Relaxed structures from a DFT study of interstitial H in amorphous In-Ga-Zn oxide (In:Ga:Zn = 1:1:4)

They can include metastable forms and reference structures, such as a clean host or a free molecule. Learned potentials proposed many of the starting structures, and made any amorphous part.

A periodic cell (Ga12HIn12O84Zn48, charge +1), relaxed in r2SCAN:
157
Lattice="12.551 0 0 0 12.551 0 0 0 12.551" pbc="T T T"
Zn 12.122 3.063 0.025
O 6.962 9.27 0.071
O 0.572 8.784 0.159
O 0.776 4.538 0.439
O 10.496 6.144 0.497
In 0.163 6.653 0.496
In 7.02 5.906 0.631
Zn 1.816 10.184 0.649
O 8.683 11.904 0.557
Zn 3.993 6.04 0.656
O 5.6 11.955 0.667
Zn 3.748 12.549 0.706
O 10.37 2.85 0.756
Zn 2.215 3.288 0.83
O 0.087 11.427 0.78
O 5.495 2.442 0.968
Zn 9.295 1.249 1.109
Zn 1.085 0.418 1.538
O 2.754 1.59 1.493
O 10.03 9.661 1.495
O 7.984 4.328 1.556
Zn 9.951 4.557 1.622
Zn 9.951 7.721 1.685
Zn 11.994 9.748 1.714
O 8.077 7.244 1.931
O 2.675 11.356 1.883
O 3.314 4.553 1.953
O 5.372 6.187 1.954
Ga 6.932 2.937 2.072
Zn 6.954 8.871 2.082
H 4.266 4.633 2.202
O 11.966 7.653 2.237
Ga 9.158 11.103 2.193
O 7.762 1.32 2.41
Zn 6.495 12.308 2.387
In 4.222 2.244 2.8
O 10.034 0.006 2.882
O 7.514 10.652 2.98
O 4.936 0.36 3.333
O 0.85 0.579 3.491
O 5.82 3.377 3.512
O 10.201 5.105 3.518
O 5.702 8.416 3.521
Zn 2.405 4.978 3.606
Zn 8.463 6.217 3.62
O 12.545 10.503 3.664
Ga 5.429 6.59 3.764
In 2.019 11.164 3.809
Zn 11.674 12.368 3.847
In 11.612 6.763 4.048
Zn 8.877 0.869 4.269
O 2.943 3.121 4.301
O 9.707 7.607 4.253
O 0.918 5.788 4.455
Zn 4.467 9.346 4.522
O 3.793 6.097 4.591
O 2.62 9.275 4.585
O 6.906 5.945 4.658
Zn 1.831 1.625 4.792
Zn 9.793 3.835 4.972
Zn 7.169 10.559 4.978
Ga 4.755 0.073 5.121
O 8.439 2.512 5.106
Zn 6.535 2.792 5.22
O 11.671 3.233 5.348
Zn 2.12 7.538 5.305
O 2.906 12.447 5.273
Ga 12.182 9.876 5.385
O 10.358 10.127 5.415
O 5.264 10.869 5.426
O 12.542 8.073 5.517
O 10.889 0.429 5.558
Zn 3.903 4.345 5.637
O 8.172 12.097 5.602
Ga 9.318 8.645 5.677
O 5.676 1.271 6.099
In 0.404 4.599 6.114
O 7.557 8.998 6.078
Ga 11.807 1.713 6.409
Zn 7.149 5.339 6.466
Zn 9.846 11.641 6.526
O 1.086 1.43 6.629
O 5.594 4.07 6.564
O 9.035 4.597 6.727
O 0.446 10.885 6.723
O 2.275 4.122 6.817
Zn 7.239 0.522 7.007
Zn 1.91 12.134 6.99
O 2.101 7.24 7.258
O 9.801 7.925 7.264
Zn 4.721 10.629 7.34
O 5.019 8.725 7.428
O 11.944 5.774 7.5
Zn 9.925 6.069 7.516
Zn 0.158 7.669 7.46
Ga 6.787 8.212 7.6
Zn 9.288 3.015 7.893
O 11.166 2.349 8.018
Zn 2.061 2.535 8.042
O 7.147 6.463 8.052
O 6.128 11.84 8.097
Zn 2.278 5.563 8.21
Ga 4.896 3.832 8.278
O 3.329 11.714 8.268
O 8.355 1.311 8.395
O 10.205 11.059 8.362
O 3.915 2.304 8.503
Zn 3.664 7.857 8.461
Zn 12.229 10.808 8.512
O 4.127 5.501 8.695
O 11.97 8.82 8.793
Zn 4.739 0.593 8.93
In 9.808 9.001 9.022
O 7.515 9.116 9.129
O 1.122 1.611 9.495
O 1.244 4.602 9.48
O 9.982 6.324 9.533
Ga 6.72 10.796 9.473
Zn 9.419 12.524 9.469
Zn 8.074 5.524 9.581
Ga 11.868 1.93 9.671
O 8.816 3.75 9.699
O 6.068 3.922 9.719
In 11.818 5.272 9.654
O 2.449 8.771 9.746
Zn 7.398 2.344 9.844
Zn 5.326 5.801 10.214
In 2.977 10.848 10.223
O 0.663 10.947 10.247
O 5.059 7.673 10.375
O 5.181 10.714 10.421
O 10.973 0.548 10.48
O 5.782 1.281 10.509
O 8.044 11.526 10.522
In 0.457 8.767 10.603
O 11.452 3.443 10.698
Zn 6.834 8.213 10.925
O 12.456 6.756 10.968
Ga 2.041 1.557 11.087
O 9.859 8.925 11.086
Zn 1.937 4.957 11.201
O 7.796 6.526 11.315
Zn 3.414 8.02 11.333
O 3.076 0.095 11.373
Zn 9.593 3.088 11.384
Zn 9.815 6.98 11.421
O 2.97 3.157 11.501
In 5.109 3.033 11.555
Zn 12.242 12.118 11.588
In 7.009 0.224 11.924
O 8.127 1.95 11.851
O 5.316 5.097 12.059
Zn 8.821 10.187 12.085
O 2.506 6.535 12.201
O 3.391 9.773 12.169
O 0.617 1.436 12.313
Zn 5.273 10.208 12.325

A periodic cell (Ga12HIn12O84Zn48, charge +1), relaxed in HSE06:
157
Lattice="12.551 0 0 0 12.551 0 0 0 12.551" pbc="T T T"
Zn 12.12 3.075 0.016
O 6.941 9.259 0.066
O 0.564 8.784 0.157
O 0.774 4.551 0.442
O 10.494 6.154 0.489
In 0.15 6.658 0.491
In 7.017 5.901 0.637
Zn 1.814 10.195 0.634
O 8.67 11.894 0.556
O 5.601 11.963 0.649
Zn 3.746 0.003 0.698
Zn 3.996 6.027 0.664
O 10.372 2.86 0.753
Zn 2.222 3.297 0.829
O 0.095 11.428 0.776
O 5.492 2.448 0.96
Zn 9.284 1.255 1.092
Zn 1.093 0.423 1.534
O 2.764 1.6 1.494
O 7.976 4.315 1.521
O 10.023 9.661 1.506
Zn 9.942 4.563 1.625
Zn 9.951 7.719 1.674
Zn 11.983 9.751 1.697
O 8.08 7.238 1.936
O 2.673 11.359 1.883
O 3.305 4.563 1.96
O 5.383 6.181 1.954
Ga 6.928 2.935 2.061
Zn 6.949 8.861 2.084
H 4.25 4.628 2.213
O 11.966 7.639 2.233
Ga 9.15 11.105 2.187
O 7.756 1.32 2.395
Zn 6.492 12.307 2.371
In 4.228 2.242 2.796
O 10.027 -0.001 2.882
O 7.513 10.652 2.977
O 4.938 0.367 3.324
O 0.848 0.579 3.483
O 5.819 3.369 3.497
O 10.2 5.113 3.518
O 5.683 8.405 3.509
Zn 2.403 4.977 3.621
Zn 8.466 6.237 3.637
O 12.547 10.506 3.675
Ga 5.429 6.582 3.761
In 2.009 11.165 3.793
Zn 11.671 12.371 3.845
In 11.614 6.764 4.039
Zn 8.867 0.869 4.26
O 2.953 3.114 4.295
O 9.724 7.591 4.3
O 0.897 5.78 4.456
Zn 4.468 9.355 4.511
O 3.796 6.086 4.588
O 2.619 9.285 4.566
O 6.902 5.95 4.663
Zn 1.835 1.619 4.783
Zn 9.803 3.839 4.981
Zn 7.179 10.56 4.982
Ga 4.756 0.068 5.104
O 8.442 2.521 5.077
Zn 6.537 2.787 5.204
Zn 2.106 7.563 5.315
O 2.909 12.432 5.252
O 11.684 3.24 5.368
Ga 12.191 9.873 5.388
O 10.372 10.111 5.445
O 5.268 10.87 5.419
O 12.543 8.071 5.518
O 10.917 0.428 5.565
Zn 3.908 4.341 5.639
O 8.183 12.097 5.605
Ga 9.33 8.638 5.708
O 5.684 1.26 6.072
In 0.399 4.615 6.119
O 7.567 8.995 6.081
Ga 11.822 1.715 6.412
Zn 7.151 5.338 6.473
Zn 9.862 11.646 6.519
O 1.097 1.419 6.623
O 5.599 4.059 6.569
O 9.042 4.597 6.738
O 0.456 10.865 6.732
O 2.259 4.12 6.809
Zn 7.235 0.517 7.003
Zn 1.92 12.117 6.97
O 2.105 7.245 7.265
O 9.777 7.928 7.306
Zn 4.732 10.636 7.338
O 5.031 8.733 7.438
O 11.954 5.774 7.512
Zn 9.936 6.068 7.538
Zn 0.16 7.67 7.467
Ga 6.795 8.214 7.604
Zn 9.298 3.014 7.912
O 11.172 2.332 8.019
Zn 2.077 2.518 8.026
O 7.151 6.468 8.056
O 6.127 11.846 8.102
Zn 2.291 5.554 8.2
Ga 4.905 3.824 8.281
O 3.325 11.704 8.269
O 8.35 1.31 8.395
O 10.206 11.067 8.368
O 3.928 2.296 8.488
Zn 3.667 7.873 8.462
Zn 12.23 10.795 8.516
O 4.132 5.483 8.69
O 11.962 8.815 8.812
Zn 4.733 0.584 8.951
In 9.805 9.036 9.028
O 7.509 9.128 9.128
O 1.128 1.635 9.501
O 1.248 4.637 9.494
Ga 6.714 10.8 9.473
Zn 9.42 12.532 9.478
Zn 8.073 5.513 9.589
O 9.992 6.271 9.55
Ga 11.875 1.937 9.672
O 8.802 3.735 9.708
O 6.059 3.913 9.73
In 11.836 5.28 9.668
O 2.441 8.783 9.747
Zn 7.394 2.335 9.848
Zn 5.3 5.795 10.222
O 0.668 10.937 10.25
In 2.97 10.851 10.219
O 5.046 7.669 10.373
O 5.171 10.721 10.407
O 10.988 0.553 10.475
O 5.779 1.289 10.529
O 8.03 11.531 10.522
In 0.465 8.766 10.606
O 11.456 3.448 10.689
Zn 6.825 8.2 10.915
O 12.457 6.769 10.974
Ga 2.043 1.569 11.089
O 9.823 8.921 11.075
Zn 1.938 4.969 11.217
O 7.781 6.517 11.322
Zn 3.404 8.032 11.331
O 3.062 0.097 11.363
Zn 9.595 3.094 11.387
Zn 9.802 6.976 11.406
O 2.977 3.16 11.505
In 5.106 3.039 11.56
Zn 12.259 12.123 11.581
O 8.151 1.919 11.847
In 7.008 0.226 11.92
O 5.316 5.093 12.063
Zn 8.786 10.179 12.085
O 2.516 6.547 12.21
O 3.384 9.789 12.156
O 0.627 1.452 12.317
Zn 5.269 10.221 12.309

A periodic cell (Ga12HIn12O84Zn48, charge -1), relaxed in r2SCAN:
157
Lattice="12.551 0 0 0 12.551 0 0 0 12.551" pbc="T T T"
O 7.004 9.242 0.058
O 0.624 8.868 0.213
O 0.693 4.544 0.343
O 10.49 6.139 0.465
In 0.233 6.684 0.503
In 6.996 5.95 0.623
O 8.667 11.922 0.551
O 10.34 2.835 0.728
O 5.572 11.929 0.677
Zn 2.075 3.221 0.831
Zn 3.676 12.448 0.756
O 5.559 2.385 0.917
Zn 3.93 5.786 0.853
O 12.18 11.707 0.898
Zn 9.364 1.205 1.147
Zn 2.377 9.317 1.221
Zn 1.055 0.32 1.502
O 2.718 1.512 1.473
O 7.979 4.35 1.497
O 10.029 9.665 1.469
Zn 9.943 4.576 1.572
Zn 12.05 9.877 1.551
Zn 9.99 7.727 1.652
O 2.504 11.222 1.815
O 3.195 4.351 1.926
O 5.396 6.411 1.9
O 8.115 7.264 1.934
Ga 6.957 2.944 2.038
Zn 6.944 8.855 2.097
O 11.945 7.628 2.216
H 2.584 8.096 2.207
Ga 9.156 11.097 2.177
O 7.786 1.334 2.399
Zn 6.458 12.37 2.39
In 4.18 2.466 2.676
O 10 0.003 2.902
O 7.497 10.679 2.954
O 4.878 0.491 3.261
O 0.864 0.57 3.495
O 5.881 3.4 3.479
Zn 2.448 5.017 3.508
O 10.209 5.101 3.483
Zn 8.483 6.227 3.608
O 5.763 8.459 3.623
Ga 5.429 6.609 3.73
O 0.001 10.502 3.676
In 2.018 11.171 3.808
Zn 11.681 12.352 3.787
In 11.645 6.773 4.038
Zn 8.882 0.874 4.29
O 9.73 7.57 4.317
O 2.971 3.132 4.355
O 0.968 5.815 4.456
Zn 4.447 9.339 4.545
O 6.91 5.955 4.63
O 3.804 6.127 4.585
Zn 1.868 1.627 4.756
O 2.628 9.385 4.822
Zn 9.802 3.855 4.948
Zn 7.156 10.558 4.946
Ga 4.748 0.137 5.036
O 8.463 2.517 5.137
Zn 6.542 2.808 5.178
O 11.689 3.266 5.327
Zn 2.142 7.545 5.293
O 2.915 12.457 5.276
Ga 12.199 9.889 5.391
O 10.37 10.132 5.423
O 5.265 10.93 5.376
O 10.892 0.443 5.52
O 0.007 8.086 5.534
Zn 3.901 4.367 5.622
O 8.174 12.087 5.602
Ga 9.331 8.656 5.695
O 5.696 1.286 6.049
In 0.429 4.625 6.104
O 7.575 9.031 6.091
Ga 11.82 1.725 6.362
Zn 7.152 5.359 6.44
Zn 9.86 11.659 6.514
O 1.091 1.433 6.601
O 5.603 4.083 6.552
O 9.049 4.63 6.698
O 0.419 10.919 6.744
O 2.28 4.152 6.844
Zn 7.215 0.516 6.987
Zn 1.921 12.128 6.984
O 2.134 7.28 7.282
O 9.813 7.942 7.282
Zn 4.699 10.673 7.284
O 5.022 8.766 7.416
O 11.971 5.803 7.504
Zn 9.954 6.08 7.509
Zn 0.192 7.707 7.483
Ga 6.784 8.235 7.594
Zn 9.276 3.022 7.848
O 11.157 2.35 7.967
Zn 2.079 2.524 7.991
O 7.154 6.485 8.025
O 6.111 11.844 8.089
Zn 2.295 5.598 8.228
Ga 4.903 3.808 8.261
O 3.306 11.686 8.3
O 8.336 1.32 8.363
O 10.19 11.083 8.361
O 3.926 2.272 8.455
Zn 3.668 7.939 8.493
Zn 12.222 10.853 8.537
O 4.133 5.453 8.707
O 11.991 8.86 8.814
Zn 4.695 0.554 8.97
In 9.822 9.025 9.023
O 7.514 9.132 9.128
O 1.126 1.641 9.455
O 1.242 4.671 9.506
O 9.98 6.34 9.524
Ga 6.709 10.812 9.47
Zn 9.387 12.55 9.464
Ga 11.869 1.958 9.622
O 8.797 3.765 9.643
Zn 8.069 5.542 9.564
O 6.057 3.899 9.717
In 11.838 5.339 9.686
Zn 7.38 2.336 9.82
O 2.433 8.786 9.813
Zn 5.282 5.772 10.247
O 5.044 7.661 10.299
In 2.969 10.821 10.313
O 0.618 11.011 10.283
O 10.949 0.599 10.433
O 5.18 10.701 10.427
O 5.755 1.259 10.501
O 8.022 11.547 10.525
O 11.419 3.468 10.64
In 0.434 8.862 10.675
Zn 6.811 8.211 10.891
O 12.389 6.863 10.999
Ga 2.043 1.539 11.055
O 9.881 8.954 11.081
Zn 1.978 4.909 11.227
Zn 9.575 3.077 11.333
O 7.787 6.541 11.295
O 3.088 0.088 11.362
Zn 9.833 7.001 11.412
Zn 3.434 7.934 11.363
O 2.967 3.126 11.487
In 5.096 3.021 11.551
Zn 12.172 12.169 11.621
O 8.105 1.954 11.761
In 6.978 0.249 11.951
O 5.3 5.077 12.08
Zn 8.823 10.194 12.093
O 0.61 1.467 12.247
O 2.538 6.466 12.232
O 3.483 9.681 12.221
Zn 5.327 10.18 12.329
Zn 12.073 3.057 12.513

A periodic cell (Ga12HIn12O84Zn48, charge -1), relaxed in HSE06:
157
Lattice="12.551 0 0 0 12.551 0 0 0 12.551" pbc="T T T"
O 6.979 9.228 0.052
O 0.606 8.862 0.207
O 0.689 4.556 0.347
O 10.482 6.147 0.449
In 0.216 6.682 0.494
O 8.65 11.908 0.548
In 6.993 5.946 0.628
O 10.34 2.852 0.722
O 5.571 11.936 0.663
Zn 2.078 3.224 0.826
Zn 3.671 12.452 0.753
O 5.554 2.396 0.91
Zn 3.93 5.778 0.862
O 12.185 11.723 0.885
Zn 9.335 1.217 1.106
Zn 2.369 9.32 1.211
Zn 1.058 0.33 1.507
O 2.727 1.517 1.474
O 7.97 4.336 1.457
O 10.023 9.666 1.478
Zn 12.028 9.899 1.506
Zn 9.933 4.586 1.579
Zn 9.994 7.725 1.643
O 2.503 11.223 1.823
O 3.185 4.349 1.932
O 5.406 6.401 1.901
O 8.12 7.257 1.939
Ga 6.951 2.943 2.028
Zn 6.944 8.846 2.101
O 11.943 7.596 2.21
H 2.591 8.087 2.203
Ga 9.149 11.105 2.17
O 7.781 1.335 2.38
Zn 6.456 12.373 2.375
In 4.181 2.474 2.67
O 9.995 12.55 2.901
O 7.499 10.68 2.953
O 4.883 0.503 3.254
O 0.861 0.575 3.491
O 5.88 3.395 3.465
Zn 2.447 5.014 3.521
O 10.205 5.108 3.486
Zn 8.486 6.248 3.627
O 5.745 8.449 3.61
Ga 5.429 6.604 3.729
O 0.003 10.514 3.698
In 2.007 11.175 3.801
Zn 11.677 12.357 3.789
In 11.65 6.772 4.032
Zn 8.879 0.874 4.281
O 2.979 3.127 4.352
O 9.751 7.551 4.365
O 0.946 5.804 4.459
Zn 4.453 9.353 4.542
O 6.906 5.96 4.634
O 3.806 6.12 4.582
Zn 1.872 1.623 4.753
O 2.63 9.393 4.796
Ga 4.749 0.136 5.021
Zn 9.812 3.858 4.958
Zn 7.168 10.563 4.951
O 8.463 2.526 5.104
Zn 6.543 2.803 5.163
O 11.701 3.273 5.348
Zn 2.135 7.565 5.304
O 2.919 12.446 5.259
Ga 12.212 9.886 5.401
O 5.273 10.937 5.371
O 10.913 0.445 5.529
O 0.012 8.083 5.535
O 10.387 10.114 5.461
Zn 3.904 4.364 5.624
O 8.186 12.09 5.607
Ga 9.344 8.647 5.725
O 5.704 1.277 6.029
In 0.425 4.639 6.109
O 7.584 9.026 6.087
Ga 11.834 1.729 6.366
Zn 7.152 5.356 6.445
Zn 9.876 11.663 6.509
O 1.1 1.425 6.599
O 5.605 4.074 6.558
O 9.053 4.627 6.712
O 2.264 4.15 6.837
O 0.433 10.902 6.759
Zn 7.214 0.515 6.984
Zn 1.931 12.115 6.97
O 2.141 7.282 7.291
O 9.779 7.942 7.327
Zn 4.71 10.682 7.285
O 5.035 8.776 7.419
O 11.98 5.803 7.512
Zn 9.965 6.078 7.529
Zn 0.197 7.706 7.489
Ga 6.793 8.238 7.592
Zn 9.286 3.022 7.874
O 11.163 2.34 7.969
Zn 2.091 2.513 7.982
O 7.153 6.489 8.026
O 6.112 11.851 8.095
Zn 2.306 5.588 8.22
Ga 4.911 3.801 8.266
O 3.306 11.681 8.303
O 8.332 1.319 8.367
O 3.937 2.267 8.444
O 10.192 11.089 8.368
Zn 3.68 7.947 8.495
Zn 12.224 10.838 8.544
O 4.135 5.436 8.707
O 11.984 8.851 8.83
Zn 4.692 0.551 8.984
In 9.821 9.059 9.03
O 7.506 9.142 9.123
Zn 9.388 0.006 9.475
O 1.13 1.66 9.462
O 1.245 4.696 9.515
O 9.989 6.286 9.541
Ga 6.703 10.813 9.468
Ga 11.876 1.967 9.623
Zn 8.065 5.532 9.564
O 8.78 3.752 9.66
O 6.049 3.889 9.728
In 11.853 5.343 9.696
Zn 7.378 2.326 9.831
O 2.434 8.799 9.812
Zn 5.26 5.766 10.256
O 5.032 7.656 10.29
In 2.966 10.825 10.311
O 0.625 10.994 10.287
O 10.967 0.599 10.422
O 5.173 10.709 10.418
O 5.753 1.269 10.52
O 8.011 11.548 10.523
O 11.421 3.473 10.63
In 0.455 8.851 10.671
Zn 6.803 8.201 10.877
O 12.409 6.865 10.996
Ga 2.046 1.55 11.057
O 9.837 8.943 11.07
Zn 1.974 4.92 11.238
Zn 9.571 3.096 11.342
O 7.763 6.53 11.297
O 3.074 0.087 11.354
Zn 9.806 6.993 11.396
Zn 3.432 7.943 11.361
O 2.972 3.13 11.487
In 5.089 3.028 11.556
Zn 12.193 12.177 11.608
O 8.144 1.904 11.766
In 6.971 0.242 11.941
O 5.3 5.074 12.084
Zn 8.786 10.181 12.093
O 2.55 6.474 12.235
O 3.474 9.692 12.211
O 0.623 1.491 12.255
Zn 5.319 10.191 12.318
Zn 12.069 3.072 12.503

A periodic cell (Ga12HIn12O84Zn48, charge -1), relaxed in r2SCAN:
157
Lattice="12.551 0 0 0 12.551 0 0 0 12.551" pbc="T T T"
O 7.023 9.288 0.077
O 0.607 8.711 0.287
In 0.696 6.398 0.517
O 8.723 12.007 0.547
In 7.084 5.955 0.618
O 10.612 6.222 0.626
O 10.355 2.854 0.731
O 5.638 11.941 0.676
Zn 2.206 3.217 0.76
Zn 4.076 5.599 0.751
Zn 1.887 10.047 0.759
O 0.095 11.446 0.824
Zn 3.789 12.534 0.777
O 5.576 2.376 0.955
Zn 9.387 1.262 1.229
Zn 1.133 0.416 1.54
O 2.783 1.532 1.45
O 9.955 9.745 1.462
O 8.035 4.366 1.553
Zn 10.005 4.609 1.604
Zn 9.963 7.792 1.612
O 5.421 6.442 1.823
Zn 11.907 9.971 1.785
O 2.709 11.284 1.929
O 3.204 4.359 1.956
O 8.121 7.297 1.958
Ga 6.974 2.968 2.058
Zn 6.929 8.879 2.078
H 0.039 7.73 2.194
Ga 9.083 11.173 2.199
Zn 6.438 12.417 2.421
O 7.809 1.357 2.454
O 11.789 8.095 2.617
In 4.19 2.512 2.725
O 10.037 0.032 2.9
Zn 2.209 5.647 2.992
O 7.46 10.722 2.975
O 4.887 0.521 3.309
O 0.858 0.626 3.49
O 5.92 3.442 3.495
O 10.171 5.12 3.536
Zn 8.415 6.223 3.617
O 5.732 8.488 3.567
Ga 5.39 6.638 3.662
O 12.527 10.606 3.767
In 2.005 11.204 3.847
Zn 11.683 12.441 3.877
In 11.507 6.767 4.223
Zn 8.865 0.897 4.327
O 3.097 2.942 4.427
O 0.872 5.895 4.437
O 3.688 6.203 4.385
O 9.611 7.544 4.429
Zn 4.42 9.391 4.48
O 6.83 6.005 4.638
O 2.583 9.3 4.6
Zn 1.862 1.622 4.826
Zn 9.741 3.864 4.987
Zn 7.114 10.569 4.97
Ga 4.708 0.171 5.079
O 8.418 2.513 5.228
Zn 6.477 2.834 5.224
Zn 2.09 7.546 5.29
O 2.884 12.422 5.339
O 11.624 3.248 5.35
Zn 3.802 4.442 5.395
O 5.218 10.936 5.384
Ga 12.162 9.92 5.457
O 10.33 10.126 5.453
O 10.847 0.449 5.565
O 12.508 8.127 5.614
O 8.165 12.082 5.604
Ga 9.271 8.673 5.779
In 0.437 4.595 6.013
O 5.684 1.285 6.114
O 7.523 9.07 6.155
Ga 11.788 1.729 6.404
O 5.493 4.169 6.486
Zn 7.095 5.387 6.451
Zn 9.83 11.648 6.554
O 1.056 1.463 6.651
O 2.29 4.175 6.746
O 9.011 4.664 6.721
O 0.413 10.937 6.797
Zn 7.218 0.503 7.002
Zn 1.89 12.186 7.066
O 2.141 7.306 7.263
Zn 4.701 10.644 7.297
O 9.752 7.924 7.351
O 11.992 5.76 7.488
Zn 9.997 6.063 7.54
Zn 0.195 7.672 7.518
O 5.011 8.747 7.483
Ga 6.775 8.233 7.659
Zn 9.257 3.025 7.837
O 11.114 2.296 8.013
Zn 1.985 2.639 8.079
Zn 2.255 5.596 8.116
O 7.123 6.474 8.075
O 6.119 11.811 8.098
Ga 4.808 3.826 8.181
O 3.314 11.678 8.309
O 8.36 1.286 8.373
O 3.854 2.277 8.4
O 10.209 11.043 8.381
Zn 3.701 7.831 8.54
Zn 12.242 10.779 8.588
O 4.05 5.463 8.772
Zn 4.689 0.591 8.884
O 11.994 8.791 8.87
In 9.829 9.003 9.087
O 7.541 9.126 9.174
O 1.265 4.448 9.315
O 1.11 1.526 9.485
Ga 6.708 10.8 9.498
Zn 9.402 12.511 9.466
Ga 11.853 1.861 9.643
O 6.003 3.844 9.613
O 8.774 3.784 9.622
Zn 8.144 5.595 9.582
O 10.077 6.305 9.572
Zn 7.359 2.345 9.744
In 11.903 5.227 9.682
O 2.462 8.695 9.841
Zn 5.363 5.716 10.213
In 3.008 10.748 10.268
O 0.67 10.883 10.312
O 5.772 1.178 10.448
O 5.141 7.599 10.357
O 5.187 10.609 10.444
O 10.962 0.493 10.483
O 8.046 11.517 10.547
O 11.378 3.379 10.628
In 0.45 8.715 10.718
Zn 6.877 8.2 10.947
Zn 2.164 4.718 10.975
O 12.517 6.688 11.046
Ga 2.071 1.431 11.065
O 9.961 8.94 11.142
Zn 9.532 3.089 11.322
O 7.929 6.566 11.333
O 3.092 2.978 11.404
Zn 3.514 7.9 11.391
O 3.071 12.513 11.422
In 5.219 2.941 11.528
Zn 10.026 6.962 11.469
Zn 12.266 12.085 11.6
O 7.991 2.07 11.742
In 7.037 0.258 11.94
O 5.488 4.977 12.045
O 2.752 6.257 12.025
Zn 8.856 10.199 12.112
O 3.455 9.638 12.247
O 0.614 1.319 12.257
Zn 5.301 10.188 12.365
Zn 12.08 2.924 12.476
O 0.836 4.294 12.55

A periodic cell (Ga12HIn12O84Zn48, charge -1), relaxed in HSE06:
157
Lattice="12.551 0 0 0 12.551 0 0 0 12.551" pbc="T T T"
O 0.85 4.303 0.002
O 6.988 9.263 0.075
O 0.592 8.733 0.274
In 0.816 6.42 0.521
O 8.688 11.972 0.542
In 7.081 5.953 0.628
O 10.528 6.223 0.583
O 10.368 2.877 0.722
Zn 1.878 10.074 0.736
O 5.629 11.938 0.665
Zn 2.212 3.227 0.771
Zn 4.088 5.566 0.776
O 0.1 11.445 0.828
Zn 3.783 12.537 0.786
O 5.57 2.374 0.928
Zn 9.304 1.291 1.103
Zn 1.133 0.419 1.548
O 2.785 1.538 1.453
O 8.021 4.343 1.499
O 9.944 9.744 1.464
Zn 9.989 4.618 1.606
Zn 9.95 7.788 1.585
O 5.43 6.433 1.826
Zn 11.895 9.954 1.757
O 2.7 11.287 1.937
Ga 6.963 2.961 2.035
O 3.195 4.352 1.989
O 8.113 7.296 1.975
Zn 6.921 8.876 2.09
H 12.541 7.698 2.164
Ga 9.082 11.183 2.193
O 7.799 1.352 2.416
Zn 6.44 12.409 2.406
O 11.759 8.07 2.602
In 4.192 2.507 2.72
O 10.028 0.029 2.897
Zn 2.177 5.708 2.963
O 7.466 10.719 2.978
O 4.893 0.519 3.294
O 0.854 0.618 3.493
O 5.917 3.437 3.466
O 10.169 5.131 3.534
Zn 8.416 6.25 3.642
O 5.699 8.48 3.555
Ga 5.379 6.636 3.662
O 12.524 10.598 3.775
In 1.991 11.193 3.839
Zn 11.673 12.438 3.865
In 11.51 6.771 4.216
Zn 8.859 0.906 4.293
O 3.676 6.2 4.376
O 3.165 2.873 4.462
O 0.843 5.887 4.459
O 9.629 7.503 4.518
Zn 4.426 9.407 4.496
O 6.819 6.008 4.638
O 2.584 9.304 4.592
Zn 1.869 1.604 4.825
Zn 9.753 3.871 4.998
Zn 7.132 10.586 4.979
Ga 4.703 0.179 5.059
O 8.415 2.53 5.169
Zn 6.472 2.832 5.198
Zn 2.085 7.557 5.303
O 2.887 12.393 5.323
O 11.638 3.265 5.378
Zn 3.797 4.432 5.38
O 5.231 10.95 5.379
Ga 12.171 9.92 5.465
O 10.343 10.112 5.492
O 10.884 0.452 5.571
O 12.507 8.129 5.62
O 8.182 12.098 5.606
Ga 9.287 8.67 5.825
In 0.426 4.618 6.042
O 5.692 1.279 6.089
O 7.535 9.072 6.152
Ga 11.807 1.735 6.409
O 5.502 4.162 6.485
Zn 7.098 5.385 6.451
Zn 9.85 11.665 6.545
O 1.07 1.462 6.655
O 2.277 4.178 6.727
O 9.022 4.656 6.748
O 0.423 10.92 6.812
Zn 7.221 0.515 6.995
Zn 1.897 12.175 7.053
O 2.141 7.31 7.276
Zn 4.712 10.663 7.292
O 9.726 7.931 7.411
O 11.998 5.773 7.51
Zn 0.194 7.683 7.528
O 5.022 8.763 7.472
Zn 10.005 6.068 7.571
Ga 6.779 8.239 7.653
Zn 9.278 3.029 7.879
O 11.125 2.28 8.017
Zn 2.004 2.64 8.079
Zn 2.279 5.587 8.104
O 7.132 6.483 8.065
O 6.118 11.831 8.102
Ga 4.833 3.826 8.182
O 3.317 11.679 8.313
O 8.357 1.295 8.379
O 3.874 2.285 8.402
O 10.21 11.061 8.389
Zn 3.712 7.854 8.535
Zn 12.244 10.772 8.599
O 4.062 5.447 8.765
Zn 4.692 0.597 8.891
O 11.981 8.789 8.898
In 9.819 9.058 9.096
O 7.525 9.142 9.163
O 1.272 4.449 9.301
O 1.123 1.53 9.493
Ga 6.699 10.807 9.489
Zn 9.403 12.527 9.485
Ga 11.87 1.864 9.645
O 6.009 3.842 9.627
Zn 8.124 5.573 9.576
O 10.091 6.238 9.605
O 8.759 3.766 9.662
In 11.934 5.241 9.713
Zn 7.37 2.333 9.776
O 2.466 8.72 9.834
Zn 5.319 5.713 10.241
O 5.119 7.604 10.324
In 3.006 10.76 10.265
O 0.681 10.875 10.319
O 5.181 10.626 10.437
O 10.985 0.493 10.475
O 5.788 1.201 10.467
O 8.031 11.52 10.537
O 11.403 3.385 10.615
In 0.475 8.707 10.714
Zn 6.852 8.202 10.922
Zn 2.148 4.717 10.974
O 0.088 6.674 11.042
Ga 2.069 1.432 11.076
O 9.889 8.923 11.13
Zn 9.555 3.12 11.338
O 7.863 6.552 11.32
O 3.086 2.977 11.406
Zn 3.513 7.914 11.38
O 3.069 12.515 11.419
In 5.189 2.947 11.522
Zn 9.929 6.952 11.452
Zn 12.284 12.088 11.6
O 8.102 1.963 11.785
In 7.015 0.234 11.929
O 2.808 6.246 12.013
O 5.489 4.964 12.055
Zn 8.812 10.182 12.126
O 3.443 9.648 12.236
O 0.62 1.326 12.265
Zn 5.288 10.193 12.356
Zn 12.091 2.938 12.469
